Relaxed structures from a DFT study of a (100) superlattice of rutile TiO2 and SiO2; 3 and 3 cation planes in turn, stress-free

They can include metastable forms, forms that only their symmetry keeps from distorting, and reference structures, such as a clean host or a free molecule. Many lattices were held, and may come from another functional. Learned potentials proposed many of the starting structures, and made any amorphous part.

A crystal, started in the rutile structure (TiSiO4), relaxed in PBEsol with the lattice free:
{"group": "P2/m", "cell": {"a": 4.347, "b": 2.805, "c": 13.376, "beta": 90.21}, "sites": [["O", "2m", 0.2802, 0, 0.7501], ["O", "2m", 0.2872, 0, 0.1164], ["O", "2m", 0.3126, 0, 0.4387], ["O", "2n", 0.1859, 0.5, 0.2886], ["O", "2n", 0.1918, 0.5, 0.5909], ["O", "2n", 0.2178, 0.5, 0.9349], ["Si", "1h", 0.5, 0.5, 0.5], ["Si", "2m", 0.0015, 0, 0.3483], ["Ti", "1a", 0, 0, 0], ["Ti", "2n", 0.496, 0.5, 0.1824]]}

A crystal, started in the rutile structure (TiSiO4), relaxed in r2SCAN+rVV10 with the lattice free:
{"group": "P2/m", "cell": {"a": 4.329, "b": 2.805, "c": 13.342, "beta": 90.24}, "sites": [["O", "2m", 0.279, 0, 0.7494], ["O", "2m", 0.2858, 0, 0.117], ["O", "2m", 0.3118, 0, 0.4389], ["O", "2n", 0.1858, 0.5, 0.2893], ["O", "2n", 0.1927, 0.5, 0.5906], ["O", "2n", 0.2192, 0.5, 0.935], ["Si", "1h", 0.5, 0.5, 0.5], ["Si", "2m", 0.0017, 0, 0.3488], ["Ti", "1a", 0, 0, 0], ["Ti", "2n", 0.4962, 0.5, 0.1829]]}

A crystal, started in the rutile structure (TiSiO4), relaxed in LDA with the lattice free:
{"group": "P2/m", "cell": {"a": 4.31, "b": 2.789, "c": 13.273, "beta": 90.19}, "sites": [["O", "2m", 0.2799, 0, 0.7503], ["O", "2m", 0.2849, 0, 0.1163], ["O", "2m", 0.3122, 0, 0.4386], ["O", "2n", 0.1867, 0.5, 0.2884], ["O", "2n", 0.1921, 0.5, 0.5909], ["O", "2n", 0.2199, 0.5, 0.9352], ["Si", "1h", 0.5, 0.5, 0.5], ["Si", "2m", 0.0018, 0, 0.3482], ["Ti", "1a", 0, 0, 0], ["Ti", "2n", 0.496, 0.5, 0.182]]}
